Relaxed crystal structures

CdRh2Se4 (Fd-3m), relaxed in r2SCAN+rVV10:
{"group": "Fd-3m", "origin": 2, "cell": {"a": 10.651}, "sites": [["Cd", "8a", 0.125, 0.125, 0.125], ["Rh", "16d", 0.5, 0.5, 0.5], ["Se", "32e", 0.267, 0.267, 0.267]]}

CdIr2Se4 (Fd-3m), relaxed in r2SCAN+rVV10:
{"group": "Fd-3m", "origin": 2, "cell": {"a": 10.682}, "sites": [["Cd", "8a", 0.125, 0.125, 0.125], ["Ir", "16d", 0.5, 0.5, 0.5], ["Se", "32e", 0.2676, 0.2676, 0.2676]]}

CdGe3Se4 (R3m), relaxed in r2SCAN+rVV10:
{"group": "R3m", "cell": {"a": 7.422, "c": 11.616}, "sites": [["Cd", "3a", 0, 0, 0.012], ["Ge", "9b", 0.5147, 0.4853, 0.5318], ["Se", "9b", 0.4979, 0.5021, -0.0092], ["Se", "3a", 0, 0, 0.4848]]}

CdGe3Se4 (R3m), relaxed in r2SCAN+rVV10:
{"group": "R3m", "cell": {"a": 7.888, "c": 10.178}, "sites": [["Cd", "3a", 0, 0, 0.008], ["Ge", "9b", 0.5028, 0.4972, 0.0036], ["Se", "9b", 0.4909, 0.5091, 0.4725], ["Se", "3a", 0, 0, 0.4683]]}

CdSn4Se5 (P3m1), relaxed in r2SCAN+rVV10:
{"group": "P3m1", "cell": {"a": 4.221, "c": 18.054}, "sites": [["Cd", "1a", 0, 0, 0.8529], ["Sn", "1c", "2/3", "1/3", 0.0782], ["Sn", "1a", 0, 0, 0.2771], ["Sn", "1b", "1/3", "2/3", 0.4751], ["Sn", "1c", "2/3", "1/3", 0.6738], ["Se", "1a", 0, 0, -0.0014], ["Se", "1b", "1/3", "2/3", 0.1943], ["Se", "1c", "2/3", "1/3", 0.3923], ["Se", "1a", 0, 0, 0.5908], ["Se", "1b", "1/3", "2/3", 0.7934]]}

HgCdAs4 (F222), relaxed in r2SCAN+rVV10:
{"group": "F222", "cell": {"a": 11.262, "b": 11.302, "c": 4.731}, "sites": [["Cd", "4a", 0, 0, 0], ["Hg", "4c", 0.25, 0.25, 0.25], ["As", "16k", 0.1553, 0.0943, 0.624]]}

Pb4CdSe5 (R-3m), relaxed in r2SCAN+rVV10:
{"group": "R-3m", "cell": {"a": 4.275, "c": 52.285}, "sites": [["Cd", "3a", 0, 0, 0], ["Pb", "6c", 0, 0, 0.2011], ["Pb", "6c", 0, 0, 0.3967], ["Se", "6c", 0, 0, 0.0977], ["Se", "6c", 0, 0, 0.3049], ["Se", "3b", 0, 0, 0.5]]}

HgRh2Se4 (Fd-3m), relaxed in r2SCAN+rVV10:
{"group": "Fd-3m", "origin": 2, "cell": {"a": 10.667}, "sites": [["Hg", "8a", 0.125, 0.125, 0.125], ["Rh", "16d", 0.5, 0.5, 0.5], ["Se", "32e", 0.2677, 0.2677, 0.2677]]}
